Relaxed structures from a DFT study of these cases:
- Cl in place of one Ni atom 0.5 Å below the Ni/Si-terminated NiSi(111) surface; axes b < a < c
- Cl in place of one Ni atom 4.0 Å below the Ni/Si-terminated NiSi(111) surface; axes b < a < c

They can include metastable forms, forms that only their symmetry keeps from distorting, and reference structures, such as a clean host or a free molecule. Many lattices were held, and may come from another functional. Learned potentials proposed many of the starting structures, and made any amorphous part.

A slab (1 Cl, 35 Ni and 40 Si atoms), relaxed in rev-vdW-DF2 with the first 26 atoms held:
76
Lattice="10.154 0 0 -0.47 7.5943 0 0 0 24.3" pbc="T T F"
Si 8.977 0.833 5.5
Si 3.665 4.63 5.5
Ni 1.128 0.699 5.714
Ni 5.97 4.496 5.714
Si 5.958 2.223 5.849
Si 0.646 6.02 5.849
Si 3.379 1.497 5.925
Si 8.221 5.294 5.925
Ni 8.209 3.022 6.06
Ni 2.897 6.819 6.06
Si 0.36 2.887 6.274
Si 5.202 6.684 6.274
Ni 7.278 0.711 7.01
Ni 1.966 4.508 7.01
Ni 4.285 3.147 7.279
Ni 9.127 6.944 7.279
Si 1.049 0.97 8.015
Si 5.891 4.768 8.015
Ni 3.354 0.836 8.229
Ni 8.196 4.633 8.229
Si 5.605 1.635 8.44
Si 8.184 2.361 8.365
Si 0.293 5.432 8.44
Si 2.872 6.158 8.365
Ni 0.281 3.159 8.575
Ni 5.123 6.956 8.575
Si 2.587 3.023 8.77
Si 7.427 6.812 8.778
Ni 9.499 0.856 9.543
Ni 4.193 4.65 9.557
Ni 6.486 3.292 9.805
Ni 1.185 7.094 9.797
Si 3.252 1.14 10.517
Si 8.079 4.919 10.536
Ni 0.249 4.795 10.747
Ni 5.564 1.003 10.753
Si 7.812 1.79 10.947
Si 0.219 2.526 10.882
Si 2.503 5.577 10.941
Si 5.075 6.318 10.894
Ni 2.472 3.304 11.084
Ni 7.321 7.101 11.092
Si 4.79 3.181 11.342
Si 9.634 6.971 11.301
Ni 1.546 1.005 12.027
Ni 6.38 4.797 12.065
Ni 8.685 3.456 12.306
Ni 3.386 7.259 12.275
Si 5.439 1.306 13.072
Si 0.131 5.081 13.059
Ni 7.754 1.145 13.212
Ni 2.436 4.938 13.228
Si 10.012 1.924 13.427
Si 2.415 2.677 13.401
Si 7.239 6.477 13.409
Si 4.68 5.74 13.474
Ni 9.51 7.252 13.591
Ni 4.71 3.469 13.661
Si 1.688 7.122 13.785
Si 7.019 3.303 13.959
Ni 3.727 1.194 14.563
Ni 8.554 4.975 14.557
Ni 0.7 3.596 14.814
Ni 5.512 7.428 14.83
Si 7.703 1.115 15.596
Si 2.197 5.197 15.616
Ni 9.988 1.321 15.668
Ni 4.605 5.217 15.73
Si 9.345 6.678 15.95
Si 1.978 2.077 16.027
Si 4.175 3.069 15.952
Si 8.832 3.265 16.032
Si 6.861 5.876 15.956
Ni 1.387 7.391 15.985
Si 3.642 7.205 16.274
Cl 8.516 3.699 18.058

A slab (1 Cl, 35 Ni and 40 Si atoms), relaxed in rev-vdW-DF2 with the first 26 atoms held:
76
Lattice="10.154 0 0 -0.47 7.5943 0 0 0 24.3" pbc="T T F"
Si 8.977 0.833 5.5
Si 3.665 4.63 5.5
Ni 1.128 0.699 5.714
Ni 5.97 4.496 5.714
Si 5.958 2.223 5.849
Si 0.646 6.02 5.849
Si 3.379 1.497 5.925
Si 8.221 5.294 5.925
Ni 8.209 3.022 6.06
Ni 2.897 6.819 6.06
Si 0.36 2.887 6.274
Si 5.202 6.684 6.274
Ni 7.278 0.711 7.01
Ni 1.966 4.508 7.01
Ni 4.285 3.147 7.279
Ni 9.127 6.944 7.279
Si 1.049 0.97 8.015
Si 5.891 4.768 8.015
Ni 3.354 0.836 8.229
Ni 8.196 4.633 8.229
Si 5.605 1.635 8.44
Si 8.184 2.361 8.365
Si 0.293 5.432 8.44
Si 2.872 6.158 8.365
Ni 0.281 3.159 8.575
Ni 5.123 6.956 8.575
Si 2.587 3.027 8.771
Si 7.43 6.816 8.779
Ni 9.499 0.856 9.553
Ni 4.196 4.652 9.562
Ni 6.494 3.289 9.81
Ni 1.196 7.092 9.801
Si 3.258 1.146 10.513
Si 8.094 4.921 10.52
Ni 5.568 1.01 10.747
Ni 0.258 4.802 10.747
Si 0.227 2.531 10.87
Si 5.076 6.334 10.878
Si 7.808 1.779 10.993
Si 2.506 5.578 10.972
Ni 2.482 3.309 11.086
Ni 7.335 7.098 11.1
Si 9.644 6.967 11.303
Si 4.792 3.176 11.355
Ni 1.554 1.01 12.017
Ni 6.386 4.803 12.028
Ni 8.7 3.466 12.293
Ni 3.391 7.274 12.274
Si 5.472 1.307 13.073
Si 0.165 5.094 13.07
Ni 7.796 1.166 13.334
Ni 2.476 4.943 13.289
Si -0.1 1.931 13.401
Si 2.427 2.674 13.397
Si 4.701 5.732 13.407
Si 7.256 6.462 13.413
Ni 9.509 7.263 13.59
Ni 4.726 3.45 13.699
Si 6.99 3.361 13.846
Si 1.693 7.143 13.8
Ni 3.748 1.201 14.56
Ni 8.586 4.985 14.594
Ni 0.709 3.582 14.799
Ni 5.519 7.403 14.762
Ni 4.551 5.202 15.631
Ni 10.06 1.275 15.668
Si 8.672 3.023 15.683
Si 2.166 5.194 15.665
Si 7.832 0.721 15.757
Si 9.489 6.612 15.942
Si 2.034 2.122 16.028
Si 4.24 3.042 16.047
Si 6.799 5.767 15.957
Ni 1.464 7.422 16.018
Si 3.696 7.196 16.212
Cl 5.384 2.42 17.715

A slab (1 Cl, 35 Ni and 40 Si atoms), relaxed in rev-vdW-DF2 with the first 26 atoms held:
76
Lattice="10.154 0 0 -0.47 7.5943 0 0 0 24.3" pbc="T T F"
Si 8.977 0.833 5.5
Si 3.665 4.63 5.5
Ni 1.128 0.699 5.714
Ni 5.97 4.496 5.714
Si 5.958 2.223 5.849
Si 0.646 6.02 5.849
Si 3.379 1.497 5.925
Si 8.221 5.294 5.925
Ni 8.209 3.022 6.06
Ni 2.897 6.819 6.06
Si 0.36 2.887 6.274
Si 5.202 6.684 6.274
Ni 7.278 0.711 7.01
Ni 1.966 4.508 7.01
Ni 4.285 3.147 7.279
Ni 9.127 6.944 7.279
Si 1.049 0.97 8.015
Si 5.891 4.768 8.015
Ni 3.354 0.836 8.229
Ni 8.196 4.633 8.229
Si 5.605 1.635 8.44
Si 8.184 2.361 8.365
Si 0.293 5.432 8.44
Si 2.872 6.158 8.365
Ni 0.281 3.159 8.575
Ni 5.123 6.956 8.575
Si 2.585 3.024 8.776
Si 7.428 6.82 8.787
Ni 9.501 0.853 9.549
Ni 4.195 4.651 9.547
Ni 6.503 3.294 9.798
Ni 1.187 7.091 9.796
Si 3.24 1.136 10.522
Si 8.095 4.924 10.529
Ni 5.563 1.005 10.735
Ni 0.262 4.791 10.75
Si 0.215 2.518 10.908
Si 2.512 5.578 10.941
Si 5.066 6.332 10.88
Si 7.817 1.78 10.974
Ni 2.473 3.299 11.095
Ni 7.325 7.106 11.121
Si 4.794 3.179 11.298
Si 9.642 6.964 11.303
Ni 1.539 1.01 12.04
Ni 6.378 4.83 12.032
Ni 8.704 3.46 12.298
Ni 3.384 7.262 12.275
Si 5.466 1.288 13.054
Si 0.126 5.078 13.079
Ni 2.421 4.942 13.217
Ni 7.784 1.162 13.305
Si 2.399 2.666 13.423
Si 7.264 6.466 13.435
Si 4.671 5.76 13.486
Si 10.002 1.925 13.553
Ni 4.658 3.484 13.568
Ni 9.511 7.256 13.597
Si 6.97 3.346 13.761
Si 1.681 7.125 13.793
Ni 3.762 1.185 14.547
Ni 8.606 4.968 14.618
Ni 0.763 3.594 14.856
Ni 5.582 7.433 14.852
Si 7.424 1.509 15.64
Si 2.262 5.202 15.612
Ni 4.64 5.204 15.721
Si 4.541 2.956 15.929
Ni 6.71 3.708 15.937
Si 9.427 6.822 15.891
Si 2.116 2.133 16.04
Si 6.974 5.986 16.005
Ni 1.459 7.448 15.987
Si 9.078 3.21 16.147
Si 3.702 7.194 16.254
Cl 9.321 3.461 18.215

A slab (1 Cl, 35 Ni and 40 Si atoms), relaxed in rev-vdW-DF2 with the first 26 atoms held:
76
Lattice="10.154 0 0 -0.47 7.5943 0 0 0 24.3" pbc="T T F"
Si 8.977 0.833 5.5
Si 3.665 4.63 5.5
Ni 1.128 0.699 5.714
Ni 5.97 4.496 5.714
Si 5.958 2.223 5.849
Si 0.646 6.02 5.849
Si 3.379 1.497 5.925
Si 8.221 5.294 5.925
Ni 8.209 3.022 6.06
Ni 2.897 6.819 6.06
Si 0.36 2.887 6.274
Si 5.202 6.684 6.274
Ni 7.278 0.711 7.01
Ni 1.966 4.508 7.01
Ni 4.285 3.147 7.279
Ni 9.127 6.944 7.279
Si 1.049 0.97 8.015
Si 5.891 4.768 8.015
Ni 3.354 0.836 8.229
Ni 8.196 4.633 8.229
Si 5.605 1.635 8.44
Si 8.184 2.361 8.365
Si 0.293 5.432 8.44
Si 2.872 6.158 8.365
Ni 0.281 3.159 8.575
Ni 5.123 6.956 8.575
Si 2.584 3.026 8.776
Si 7.429 6.817 8.767
Ni 4.198 4.646 9.549
Ni 9.502 0.856 9.557
Ni 6.505 3.289 9.808
Ni 1.166 7.096 9.809
Si 3.211 1.147 10.524
Si 8.095 4.932 10.519
Ni 5.545 1.006 10.72
Ni 0.252 4.799 10.745
Si 0.196 2.522 10.926
Si 2.506 5.575 10.912
Si 5.064 6.328 10.868
Si 7.801 1.765 10.992
Ni 2.458 3.301 11.102
Ni 7.301 7.104 11.075
Si 4.784 3.17 11.304
Si 9.621 6.991 11.35
Ni 6.377 4.814 12.02
Ni 1.514 1.035 12.073
Ni 3.378 7.264 12.238
Ni 8.678 3.444 12.285
Si 5.448 1.284 13.042
Si 0.13 5.075 13.05
Ni 2.429 4.946 13.184
Ni 7.766 1.164 13.387
Si 4.664 5.722 13.412
Si 7.283 6.519 13.357
Si 2.325 2.704 13.463
Si 9.948 1.935 13.649
Ni 4.647 3.453 13.583
Ni 9.548 7.244 13.66
Si 6.962 3.323 13.793
Si 1.694 7.12 13.759
Ni 8.516 4.971 14.446
Ni 3.708 1.193 14.51
Ni 5.502 7.376 14.783
Ni 0.625 3.665 14.947
Si 2.276 5.18 15.54
Ni 4.566 5.137 15.663
Si 7.125 1.41 15.777
Si 6.772 5.794 15.794
Ni 1.498 7.432 15.94
Si 1.993 2.11 16.042
Si 4.411 2.918 15.979
Ni 6.636 3.583 16.007
Si -0.174 5.948 16.009
Si 3.715 7.208 16.243
Si 8.923 3.903 16.569
Cl 8.498 0.68 17.272

A slab (1 Cl, 35 Ni and 40 Si atoms), relaxed in rev-vdW-DF2 with the first 26 atoms held:
76
Lattice="10.154 0 0 -0.47 7.5943 0 0 0 24.3" pbc="T T F"
Si 8.977 0.833 5.5
Si 3.665 4.63 5.5
Ni 1.128 0.699 5.714
Ni 5.97 4.496 5.714
Si 5.958 2.223 5.849
Si 0.646 6.02 5.849
Si 3.379 1.497 5.925
Si 8.221 5.294 5.925
Ni 8.209 3.022 6.06
Ni 2.897 6.819 6.06
Si 0.36 2.887 6.274
Si 5.202 6.684 6.274
Ni 7.278 0.711 7.01
Ni 1.966 4.508 7.01
Ni 4.285 3.147 7.279
Ni 9.127 6.944 7.279
Si 1.049 0.97 8.015
Si 5.891 4.768 8.015
Ni 3.354 0.836 8.229
Ni 8.196 4.633 8.229
Si 5.605 1.635 8.44
Si 8.184 2.361 8.365
Si 0.293 5.432 8.44
Si 2.872 6.158 8.365
Ni 0.281 3.159 8.575
Ni 5.123 6.956 8.575
Si 2.581 3.021 8.775
Si 7.426 6.819 8.768
Ni 4.19 4.64 9.547
Ni 9.502 0.851 9.553
Ni 6.478 3.293 9.8
Ni 1.195 7.095 9.815
Si 3.249 1.156 10.52
Si 8.081 4.941 10.51
Ni 0.239 4.79 10.734
Ni 5.564 1.019 10.808
Si 7.807 1.781 10.931
Si 0.216 2.517 10.903
Si 2.483 5.539 10.946
Si 5.057 6.333 10.865
Ni 2.454 3.288 11.095
Ni 7.315 7.101 11.082
Si 4.781 3.188 11.333
Si 9.642 6.974 11.316
Ni 6.375 4.831 12.017
Ni 1.561 1.043 12.085
Ni 3.347 7.251 12.214
Ni 8.667 3.462 12.252
Si 0.149 5.021 13.072
Ni 7.651 1.141 13.187
Si 5.227 1.293 13.217
Ni 2.474 4.897 13.277
Si 4.685 5.771 13.394
Si 7.23 6.483 13.392
Si 9.929 1.94 13.455
Si 2.591 2.594 13.507
Ni 4.674 3.501 13.586
Ni 9.489 7.243 13.589
Si 1.633 7.045 13.684
Si 6.944 3.306 13.763
Ni 8.527 4.944 14.492
Ni 5.512 7.415 14.84
Ni 0.627 3.594 14.898
Si 7.44 1.409 15.597
Ni 4.448 5.197 15.632
Ni 9.794 1.325 15.673
Si 1.879 1.893 15.7
Si 2.127 5.13 15.691
Si 3.481 7.25 15.825
Si 6.863 5.905 15.913
Ni 1.222 7.283 15.86
Ni 6.652 3.643 15.962
Si 9.178 6.692 15.984
Si 8.904 3.358 16.237
Si 4.856 3.815 17.26
Cl 3.21 2.277 17.631

A slab (1 Cl, 35 Ni and 40 Si atoms), relaxed in rev-vdW-DF2 with the first 26 atoms held:
76
Lattice="10.154 0 0 -0.47 7.5943 0 0 0 24.3" pbc="T T F"
Si 8.977 0.833 5.5
Si 3.665 4.63 5.5
Ni 1.128 0.699 5.714
Ni 5.97 4.496 5.714
Si 5.958 2.223 5.849
Si 0.646 6.02 5.849
Si 3.379 1.497 5.925
Si 8.221 5.294 5.925
Ni 8.209 3.022 6.06
Ni 2.897 6.819 6.06
Si 0.36 2.887 6.274
Si 5.202 6.684 6.274
Ni 7.278 0.711 7.01
Ni 1.966 4.508 7.01
Ni 4.285 3.147 7.279
Ni 9.127 6.944 7.279
Si 1.049 0.97 8.015
Si 5.891 4.768 8.015
Ni 3.354 0.836 8.229
Ni 8.196 4.633 8.229
Si 5.605 1.635 8.44
Si 8.184 2.361 8.365
Si 0.293 5.432 8.44
Si 2.872 6.158 8.365
Ni 0.281 3.159 8.575
Ni 5.123 6.956 8.575
Si 2.582 3.022 8.783
Si 7.427 6.821 8.771
Ni 4.186 4.641 9.538
Ni 9.506 0.856 9.554
Ni 6.492 3.293 9.796
Ni 1.187 7.094 9.803
Si 3.246 1.143 10.527
Si 8.079 4.943 10.517
Ni 0.244 4.8 10.739
Ni 5.569 1.014 10.79
Si 7.812 1.78 10.938
Si 0.22 2.528 10.897
Si 2.491 5.556 10.949
Si 5.044 6.332 10.87
Ni 2.465 3.3 11.115
Ni 7.304 7.097 11.088
Si 4.788 3.173 11.301
Si 9.637 6.977 11.316
Ni 6.362 4.828 12.022
Ni 1.546 1.04 12.066
Ni 3.349 7.253 12.245
Ni 8.682 3.469 12.26
Si 0.15 5.056 13.078
Ni 7.65 1.138 13.187
Si 5.247 1.269 13.208
Ni 2.457 4.946 13.285
Si 4.676 5.796 13.449
Si 7.233 6.478 13.408
Si 9.93 1.952 13.488
Si 2.51 2.634 13.476
Ni 4.674 3.507 13.555
Ni 9.493 7.263 13.591
Si 6.97 3.306 13.743
Si 1.655 7.129 13.756
Ni 8.549 4.966 14.516
Ni 0.721 3.604 14.876
Ni 5.555 7.423 14.867
Si 7.533 1.396 15.591
Ni 9.905 1.366 15.711
Si 2.221 5.211 15.696
Ni 4.568 5.215 15.674
Si 2.131 1.975 15.823
Si 4.395 2.974 15.826
Ni 6.639 3.6 15.921
Ni 1.329 7.356 15.93
Si 6.871 5.879 15.994
Si 9.247 6.722 15.961
Si 8.941 3.376 16.226
Si 3.644 7.304 16.212
Cl 4.395 0.056 18.27

A slab (1 Cl, 35 Ni and 40 Si atoms), relaxed in rev-vdW-DF2 with the first 26 atoms held:
76
Lattice="10.154 0 0 -0.47 7.5943 0 0 0 24.3" pbc="T T F"
Si 8.977 0.833 5.5
Si 3.665 4.63 5.5
Ni 1.128 0.699 5.714
Ni 5.97 4.496 5.714
Si 5.958 2.223 5.849
Si 0.646 6.02 5.849
Si 3.379 1.497 5.925
Si 8.221 5.294 5.925
Ni 8.209 3.022 6.06
Ni 2.897 6.819 6.06
Si 0.36 2.887 6.274
Si 5.202 6.684 6.274
Ni 7.278 0.711 7.01
Ni 1.966 4.508 7.01
Ni 4.285 3.147 7.279
Ni 9.127 6.944 7.279
Si 1.049 0.97 8.015
Si 5.891 4.768 8.015
Ni 3.354 0.836 8.229
Ni 8.196 4.633 8.229
Si 5.605 1.635 8.44
Si 8.184 2.361 8.365
Si 0.293 5.432 8.44
Si 2.872 6.158 8.365
Ni 0.281 3.159 8.575
Ni 5.123 6.956 8.575
Si 2.593 3.03 8.796
Si 7.431 6.794 8.785
Ni 9.51 0.849 9.612
Ni 4.197 4.652 9.561
Ni 6.525 3.288 9.832
Ni 1.15 7.082 9.836
Si 3.211 1.134 10.53
Si 8.092 4.907 10.527
Ni 5.536 0.988 10.767
Si 7.734 1.636 10.811
Si 0.399 2.51 10.769
Ni 0.254 4.773 10.826
Si 5.004 6.339 10.898
Si 2.496 5.583 10.966
Ni 7.297 7.029 11.125
Ni 2.524 3.312 11.152
Si 4.819 3.146 11.315
Si 9.613 6.895 11.39
Ni 6.279 4.841 12.009
Ni 1.494 1.009 12.089
Ni 3.339 7.295 12.292
Cl 8.442 2.836 12.739
Si 5.482 1.248 13.128
Si 0.2 5.051 13.214
Ni 2.491 4.907 13.273
Ni 7.734 0.885 13.389
Si 2.451 2.629 13.462
Si 4.639 5.806 13.488
Si 7.375 6.301 13.466
Ni 4.628 3.424 13.569
Ni 9.556 7.162 13.695
Si 0.081 1.762 13.791
Si 1.729 7.067 13.872
Si 6.64 4.084 14.25
Ni 3.805 1.129 14.615
Ni 8.722 5.018 14.935
Ni 5.661 7.364 14.935
Ni 0.81 3.576 14.968
Si 7.678 1.348 15.745
Si 2.386 5.139 15.68
Ni 4.781 5.073 15.664
Ni -0.084 1.335 15.974
Si 4.639 2.833 16.02
Si 2.203 2.097 16.111
Si 9.579 6.716 16.13
Ni 1.587 7.401 16.086
Si 6.949 5.936 16.241
Ni 6.852 3.515 16.318
Si 3.83 7.102 16.353
Si 9.13 3.32 16.5

A slab (1 Cl, 35 Ni and 40 Si atoms), relaxed in rev-vdW-DF2 with the first 26 atoms held:
76
Lattice="10.154 0 0 -0.47 7.5943 0 0 0 24.3" pbc="T T F"
Si 8.977 0.833 5.5
Si 3.665 4.63 5.5
Ni 1.128 0.699 5.714
Ni 5.97 4.496 5.714
Si 5.958 2.223 5.849
Si 0.646 6.02 5.849
Si 3.379 1.497 5.925
Si 8.221 5.294 5.925
Ni 8.209 3.022 6.06
Ni 2.897 6.819 6.06
Si 0.36 2.887 6.274
Si 5.202 6.684 6.274
Ni 7.278 0.711 7.01
Ni 1.966 4.508 7.01
Ni 4.285 3.147 7.279
Ni 9.127 6.944 7.279
Si 1.049 0.97 8.015
Si 5.891 4.768 8.015
Ni 3.354 0.836 8.229
Ni 8.196 4.633 8.229
Si 5.605 1.635 8.44
Si 8.184 2.361 8.365
Si 0.293 5.432 8.44
Si 2.872 6.158 8.365
Ni 0.281 3.159 8.575
Ni 5.123 6.956 8.575
Si 2.578 3.024 8.767
Si 7.436 6.818 8.787
Ni 4.186 4.649 9.546
Ni 9.508 0.852 9.559
Ni 6.518 3.279 9.845
Ni 1.181 7.088 9.807
Si 3.207 1.159 10.516
Si 8.082 4.871 10.541
Ni 5.532 1.015 10.709
Ni 0.218 4.816 10.768
Si 5.023 6.352 10.862
Si 7.849 1.787 11.015
Si 0.09 2.582 10.955
Si 2.482 5.561 10.956
Ni 2.415 3.305 11.083
Ni 7.302 7.096 11.101
Si 4.743 3.179 11.322
Si 9.61 6.946 11.299
Ni 1.488 1.022 12.004
Ni 6.278 4.841 11.965
Ni 3.32 7.263 12.269
Si 5.331 1.296 12.988
Si 0.054 5.049 13.087
Ni 7.686 1.098 13.309
Ni 2.366 4.965 13.272
Si 9.921 1.945 13.376
Si 2.335 2.681 13.405
Si 4.625 5.718 13.377
Si 7.19 6.44 13.411
Ni 4.523 3.448 13.626
Ni 9.427 7.261 13.566
Cl 7.208 3.312 13.687
Si 1.591 7.154 13.77
Ni 3.671 1.203 14.555
Ni 8.554 5.037 14.736
Ni 5.408 7.457 14.68
Ni 0.59 3.594 14.817
Si 2.064 5.273 15.609
Ni 4.44 5.26 15.607
Ni 9.884 1.319 15.688
Si 7.729 0.677 15.913
Si 6.684 5.876 15.942
Si 9.543 6.635 15.926
Si 1.971 2.161 16.006
Si 4.195 3.096 15.998
Ni 6.527 3.65 15.985
Ni 1.436 7.503 15.99
Si 8.803 3.231 16.172
Si 3.682 7.26 16.356
Si 5.697 1.434 16.814
